Relaxed crystal structures

PdGa2S4 (P42/mnm), relaxed in r2SCAN+rVV10:
{"group": "P4_2/mnm", "cell": {"a": 5.055, "c": 11.797}, "sites": [["Pd", "2a", 0, 0, 0], ["Ga", "4d", 0, 0.5, 0.25], ["S", "8j", 0.2475, 0.2475, 0.1313]]}

PdB2S4 (P42/mnm), relaxed in r2SCAN+rVV10:
{"group": "P4_2/mnm", "cell": {"a": 4.436, "c": 11.178}, "sites": [["Pd", "2a", 0, 0, 0], ["B", "4d", 0, 0.5, 0.25], ["S", "8j", 0.2421, 0.2421, 0.3523]]}

PdB2S4 (C2/m), relaxed in r2SCAN+rVV10:
{"group": "C2/m", "cell": {"a": 4.875, "b": 11.257, "c": 4.791, "beta": 91.56}, "sites": [["Pd", "2a", 0, 0, 0], ["B", "4g", 0, 0.2658, 0], ["S", "8j", 0.2315, 0.1568, 0.2195]]}
